Relaxed structures: In4S2Te3Se

Biaxial strain was applied to In4S2Te3Se in the (010) plane. Positive strain is tensile. Indices refer to the conventional cell of the ordered crystal (P1). The atoms and the rest of the lattice relaxed, so that the only stress is the imposed one.

In4S2Te3Se (P1), relaxed in HSE06:
10
Lattice="-7.261 0.0572 -0.0385 -3.6036 -1.8092 6.1966 -1.0698 7.39 -0.1003" pbc="T T T"
S -7.748 6.407 0.621
In -1.67 -0.217 0.958
Se -1.733 2.359 1.655
In -4.24 3.061 2.067
Te -4.408 5.824 2.672
S -5.384 1.714 3.717
In -7.641 2.545 3.919
Te -7.641 5.328 4.525
In -9.24 -1.446 5.213
Te -9.301 1.311 5.834

In4S2Te3Se (P1), -2% biaxial strain in the (010) plane, relaxed in HSE06:
10
Lattice="-7.1167 0.0572 0.0213 -3.5835 -1.7434 6.317 -1.05 7.2446 -0.0553" pbc="T T T"
S -7.578 6.225 0.706
In -1.632 -0.201 1.019
Se -1.68 2.363 1.728
In -4.196 3.006 2.124
Te -4.387 5.747 2.771
S -5.28 1.65 3.807
In -7.512 2.517 4.091
Te -7.503 5.285 4.72
In -9.129 -1.408 5.346
Te -9.21 1.334 5.997

In4S2Te3Se (P1), -2% biaxial strain in the (010) plane, relaxed in PBEsol:
10
Lattice="-7.004 0.0009 0.06 -3.5742 -1.6339 6.198 -0.9774 7.0212 0.0494" pbc="T T T"
S -7.383 5.873 0.879
In -1.603 -0.196 1.005
Se -1.588 2.381 1.658
In -4.11 2.909 2.152
Te -4.388 5.633 2.822
S -5.145 1.527 3.86
In -7.379 2.429 4.099
Te -7.341 5.208 4.668
In -10.008 5.632 5.345
Te -9.189 1.347 5.956

In4S2Te3Se (P1), -2% biaxial strain in the (010) plane, relaxed in r2SCAN:
10
Lattice="-7.126 0.0418 0.0435 -3.6115 -1.7048 6.3011 -1.0358 7.1869 -0.0142" pbc="T T T"
S -7.578 6.128 0.781
In -1.632 -0.193 1.017
Se -1.672 2.378 1.716
In -4.197 2.979 2.15
Te -4.405 5.723 2.802
S -5.282 1.627 3.846
In -7.52 2.502 4.113
Te -7.52 5.278 4.737
In -9.164 -1.405 5.362
Te -9.256 1.344 6.01

In4S2Te3Se (P1), -1% biaxial strain in the (010) plane, relaxed in HSE06:
10
Lattice="-7.1896 0.0581 -0.0075 -3.5941 -1.7754 6.2569 -1.0609 7.3188 -0.0766" pbc="T T T"
S -7.663 6.318 0.667
In -1.652 -0.209 0.989
Se -1.706 2.361 1.692
In -4.219 3.035 2.095
Te -4.4 5.786 2.722
S -5.334 1.685 3.764
In -7.578 2.533 4.008
Te -7.573 5.308 4.624
In -9.185 -1.425 5.28
Te -9.258 1.325 5.916

In4S2Te3Se (P1), -1% biaxial strain in the (010) plane, relaxed in PBEsol:
10
Lattice="-7.0755 0.0008 0.0278 -3.5808 -1.6692 6.1308 -0.9875 7.0928 0.0251" pbc="T T T"
S -7.461 5.96 0.83
In -1.618 -0.205 0.97
Se -1.618 2.377 1.617
In -4.136 2.933 2.124
Te -4.396 5.672 2.768
S -5.2 1.544 3.811
In -7.442 2.443 4.007
Te -7.401 5.231 4.558
In -9.078 -1.405 5.221
Te -9.236 1.337 5.867

In4S2Te3Se (P1), -1% biaxial strain in the (010) plane, relaxed in r2SCAN:
10
Lattice="-7.1989 0.0424 0.0184 -3.6249 -1.7377 6.2376 -1.0465 7.2604 -0.0353" pbc="T T T"
S -7.662 6.221 0.744
In -1.651 -0.202 0.986
Se -1.7 2.376 1.679
In -4.222 3.007 2.123
Te -4.418 5.759 2.751
S -5.34 1.659 3.804
In -7.589 2.516 4.03
Te -7.589 5.302 4.638
In -9.222 -1.421 5.297
Te -9.308 1.334 5.931

In4S2Te3Se (P1), +1% biaxial strain in the (010) plane, relaxed in HSE06:
10
Lattice="-7.3356 0.0601 -0.0719 -3.6129 -1.8469 6.1428 -1.0828 7.4674 -0.1309" pbc="T T T"
S -7.841 6.508 0.567
In -1.69 -0.224 0.93
Se -1.76 2.356 1.621
In -4.264 3.091 2.031
Te -4.418 5.864 2.619
S -5.439 1.749 3.665
In -7.709 2.56 3.832
Te -7.714 5.349 4.429
In -9.298 -1.467 5.147
Te -9.347 1.298 5.752

In4S2Te3Se (P1), +1% biaxial strain in the (010) plane, relaxed in PBEsol:
10
Lattice="-7.2189 0.0008 -0.0348 -3.5991 -1.744 6.0086 -1.0076 7.2361 -0.0305" pbc="T T T"
S -7.626 6.142 0.729
In -1.65 -0.225 0.91
Se -1.671 2.37 1.541
In -4.183 2.979 2.062
Te -4.417 5.741 2.656
S -5.31 1.595 3.709
In -7.57 2.465 3.831
Te -7.533 5.268 4.35
In -9.186 -1.445 5.083
Te -9.332 1.311 5.7

In4S2Te3Se (P1), +1% biaxial strain in the (010) plane, relaxed in r2SCAN:
10
Lattice="-7.3449 0.0437 -0.0524 -3.6374 -1.8128 6.1158 -1.068 7.4075 -0.0939" pbc="T T T"
S -7.835 6.404 0.63
In -1.685 -0.219 0.924
Se -1.752 2.369 1.603
In -4.266 3.06 2.056
Te -4.437 5.838 2.641
S -5.443 1.71 3.696
In -7.715 2.54 3.845
Te -7.722 5.34 4.426
In -9.327 -1.462 5.152
Te -9.397 1.309 5.756

In4S2Te3Se (P1), +2% biaxial strain in the (010) plane, relaxed in HSE06:
10
Lattice="-7.4084 0.0611 -0.1069 -3.6209 -1.8842 6.087 -1.0936 7.5416 -0.1613" pbc="T T T"
S -7.932 6.603 0.511
In -1.71 -0.232 0.901
Se -1.785 2.354 1.587
In -4.285 3.119 1.995
Te -4.427 5.901 2.564
S -5.491 1.784 3.613
In -7.773 2.572 3.742
Te -7.783 5.367 4.33
In -9.355 -1.492 5.078
Te -9.387 1.28 5.667

In4S2Te3Se (P1), +2% biaxial strain in the (010) plane, relaxed in PBEsol:
10
Lattice="-7.2904 0.0008 -0.0743 -3.6024 -1.7874 5.9516 -1.0176 7.3077 -0.068" pbc="T T T"
S -7.711 6.232 0.658
In -1.667 -0.236 0.88
Se -1.694 2.364 1.503
In -4.204 3.002 2.023
Te -4.423 5.775 2.595
S -5.361 1.618 3.649
In -7.631 2.471 3.735
Te -7.593 5.28 4.24
In -9.236 -1.471 5.009
Te -9.369 1.291 5.612

In4S2Te3Se (P1), +2% biaxial strain in the (010) plane, relaxed in r2SCAN:
10
Lattice="-7.4177 0.0445 -0.0902 -3.6427 -1.8537 6.0592 -1.0786 7.4811 -0.1286" pbc="T T T"
S -7.923 6.497 0.565
In -1.704 -0.229 0.894
Se -1.776 2.365 1.567
In -4.287 3.086 2.018
Te -4.445 5.874 2.582
S -5.494 1.738 3.639
In -7.777 2.548 3.751
Te -7.787 5.355 4.321
In -9.381 -1.486 5.08
Te -9.437 1.291 5.669

In4S2Te3Se (P1), +2% biaxial strain in the (010) plane, other dimensions held, relaxed in HSE06:
10
Lattice="-7.4081 0.0603 -0.0394 -3.6767 -1.8453 6.1983 -1.0934 7.5409 -0.1045" pbc="T T T"
S -7.932 6.618 0.627
In -1.711 -0.218 0.947
Se -1.812 2.363 1.671
In -4.318 3.127 2.073
Te -4.443 5.911 2.662
S -5.522 1.814 3.714
In -7.8 2.602 3.898
Te -7.833 5.393 4.534
In -9.415 -1.468 5.218
Te -9.424 1.307 5.82

In4S2Te3Se (P1), +2% biaxial strain in the (010) plane, other dimensions held, relaxed in PBEsol:
10
Lattice="-7.2904 0.0008 -0.0011 -3.6633 -1.7387 6.0668 -1.0176 7.3077 0.0008" pbc="T T T"
S -7.713 6.251 0.797
In -1.671 -0.219 0.929
Se -1.723 2.377 1.592
In -4.238 3.013 2.109
Te -4.445 5.788 2.707
S -5.393 1.655 3.761
In -7.661 2.51 3.901
Te -7.647 5.317 4.46
In -9.301 -1.442 5.156
Te -9.41 1.325 5.774

In4S2Te3Se (P1), +2% biaxial strain in the (010) plane, other dimensions held, relaxed in r2SCAN:
10
Lattice="-7.4176 0.0439 -0.0181 -3.7029 -1.8086 6.174 -1.0785 7.4806 -0.064" pbc="T T T"
S -7.925 6.513 0.696
In -1.706 -0.212 0.942
Se -1.804 2.377 1.655
In -4.321 3.095 2.102
Te -4.465 5.886 2.689
S -5.526 1.773 3.749
In -7.807 2.585 3.916
Te -7.841 5.388 4.536
In -9.445 -1.461 5.227
Te -9.479 1.322 5.83
